Relaxed crystal structures

LuCrO3 (Pnma), relaxed in r2SCAN:
{"group": "Pnma", "cell": {"a": 5.498, "b": 7.473, "c": 5.16}, "sites": [["Lu", "4c", 0.0722, 0.25, 0.4789], ["Cr", "4a", 0, 0, 0], ["O", "4c", 0.4576, 0.25, 0.6177], ["O", "8d", 0.1954, 0.5591, 0.6892]]}

MnTeO3 (Pnma), relaxed in r2SCAN:
{"group": "Pnma", "cell": {"a": 6.148, "b": 7.744, "c": 5.442}, "sites": [["Te", "4c", 1.0057, 0.25, 0.4862], ["Mn", "4a", 0, 0, 0], ["O", "4c", 0.4414, 0.25, 0.6721], ["O", "8d", 0.1811, 0.5698, 0.6332]]}

MnPoO3 (Pnma), relaxed in r2SCAN:
{"group": "Pnma", "cell": {"a": 6.071, "b": 7.728, "c": 5.504}, "sites": [["Po", "4c", 0.0388, 0.25, 0.4881], ["Mn", "4a", 0, 0, 0], ["O", "4c", 0.4424, 0.25, 0.6558], ["O", "8d", 0.1754, 0.5635, 0.6534]]}

PoO2 (Fm-3m), relaxed in r2SCAN:
{"group": "Fm-3m", "cell": {"a": 5.453}, "sites": [["Po", "4a", 0, 0, 0], ["O", "8c", 0.25, 0.25, 0.25]]}

TlCrO3 (Pnma), relaxed in r2SCAN:
{"group": "Pnma", "cell": {"a": 5.42, "b": 7.666, "c": 5.322}, "sites": [["Tl", "4c", 0.0463, 0.25, 0.4858], ["Cr", "4a", 0, 0, 0], ["O", "4c", 0.4543, 0.25, 0.6051], ["O", "8d", 0.2026, 0.5561, 0.7004]]}

CaReO3 (Pnma), relaxed in PBEsol:
{"group": "Pnma", "cell": {"a": 5.569, "b": 7.691, "c": 5.349}, "sites": [["Ca", "4c", 0.0562, 0.25, 0.4847], ["Re", "4a", 0, 0, 0], ["O", "4c", 0.474, 0.25, 0.594], ["O", "8d", 0.206, 0.5469, 0.7013]]}

CaReO3 (P-1), relaxed in r2SCAN:
{"group": "P-1", "cell": {"a": 5.948, "b": 6.122, "c": 6.21, "alpha": 51.58, "beta": 50.21, "gamma": 49.88}, "sites": [["Ca", "2i", 0.3636, 0.3702, 0.352], ["Re", "2i", 0.2109, 0.1375, 0.1403], ["O", "2i", 0.5898, 0.9655, 0.2142], ["O", "2i", 0.1916, 0.5588, 0.9607], ["O", "2i", 0.9545, 0.1998, 0.5463]]}

CaReO3 (R-3), relaxed in r2SCAN:
{"group": "R-3", "cell": {"a": 5.443, "c": 15.061}, "sites": [["Ca", "6c", 0, 0, 0.363], ["Re", "6c", 0, 0, 0.1584], ["O", "18f", 0.3147, 0.0317, 0.2401]]}

CaReO3 (P21/m), relaxed in r2SCAN:
{"group": "P2_1/m", "cell": {"a": 5.814, "b": 7.45, "c": 5.387, "beta": 105.96}, "sites": [["Ca", "2e", 0.3837, 0.25, 0.5292], ["Ca", "2e", 0.8663, 0.25, 0.4939], ["Re", "4f", 0.2221, 0.0013, -0.0001], ["O", "2e", 0.1988, 0.25, 0.8561], ["O", "2e", 0.7296, 0.25, 0.8627], ["O", "4f", 0.0761, 0.0584, 0.2898], ["O", "4f", 0.5595, 0.0506, 0.243]]}

CaReO3 (C2221), relaxed in r2SCAN:
{"group": "C222_1", "cell": {"a": 5.6, "b": 9.766, "c": 8.943}, "sites": [["Ca", "4a", 1.0404, 0, 0], ["Ca", "4b", 0, 0.373, 0.25], ["Re", "8c", 0.9334, 0.3293, 0.6197], ["O", "4a", 0.6292, 0, 0], ["O", "8c", 0.1231, 0.2492, 0.4537], ["O", "4b", 0, 0.8377, 0.25], ["O", "8c", 0.228, 0.4221, 0.7004]]}

CaReO3 (Cmcm), relaxed in r2SCAN:
{"group": "Cmcm", "cell": {"a": 5.592, "b": 16.349, "c": 6.036}, "sites": [["Ca", "4c", 0, 0.0792, 0.25], ["Ca", "4c", 0, 0.7632, 0.25], ["Re", "8f", 0, 0.4053, 0.0642], ["O", "8e", 0.2794, 0, 0], ["O", "16h", 0.2483, 0.3371, 0.5065]]}
